Relaxed crystal structures

Ba2Cu3O5 (P-62m), relaxed in r2SCAN:
{"group": "P-62m", "cell": {"a": 8.108, "c": 5.806}, "sites": [["Ba", "1a", 0, 0, 0], ["Ba", "3g", 0.5516, 0, 0.5], ["Cu", "6j", 0.4653, 0.1739, 0], ["O", "6i", 0.2917, 0, 0.225], ["O", "4h", "1/3", "2/3", 0.2231]]}

Ba2YCuO5 (Cmcm), relaxed in r2SCAN:
{"group": "Cmcm", "cell": {"a": 8.222, "b": 11.355, "c": 6.245}, "sites": [["Ba", "8g", 0.2475, 0.1179, 0.25], ["Y", "4c", 0, 0.8632, 0.25], ["Cu", "4c", 0, 0.3415, 0.25], ["O", "4a", 0, 0, 0], ["O", "8f", 0, 0.2957, 0.5299], ["O", "8g", 0.2227, 0.3681, 0.25]]}

Ba2Cu3O5 (Imm2), relaxed in r2SCAN:
{"group": "Imm2", "cell": {"a": 5.814, "b": 23.528, "c": 4.712}, "sites": [["Ba", "4d", 0.5, 0.0802, 0.4636], ["Ba", "4d", 0.5, 0.2091, -0.005], ["Cu", "4d", 0, 0.0535, 0.1329], ["Cu", "4d", 0, 0.157, 0.2626], ["Cu", "4d", 0, 0.1512, 0.7587], ["O", "4c", 0.2259, 0, 0.2596], ["O", "8e", 0.2186, 0.1152, 0.0159], ["O", "8e", 0.2289, 0.1875, 0.5141]]}

Ba2Cu3O6 (Pmmm), relaxed in r2SCAN:
{"group": "Pmmm", "cell": {"a": 3.781, "b": 5.69, "c": 8.163}, "sites": [["Ba", "2q", 0, 0, 0.2778], ["Cu", "1f", 0.5, 0.5, 0], ["Cu", "2t", 0.5, 0.5, 0.3363], ["O", "2p", 0.5, 0.2702, 0.5], ["O", "4v", 0.5, 0.2834, 0.1665]]}
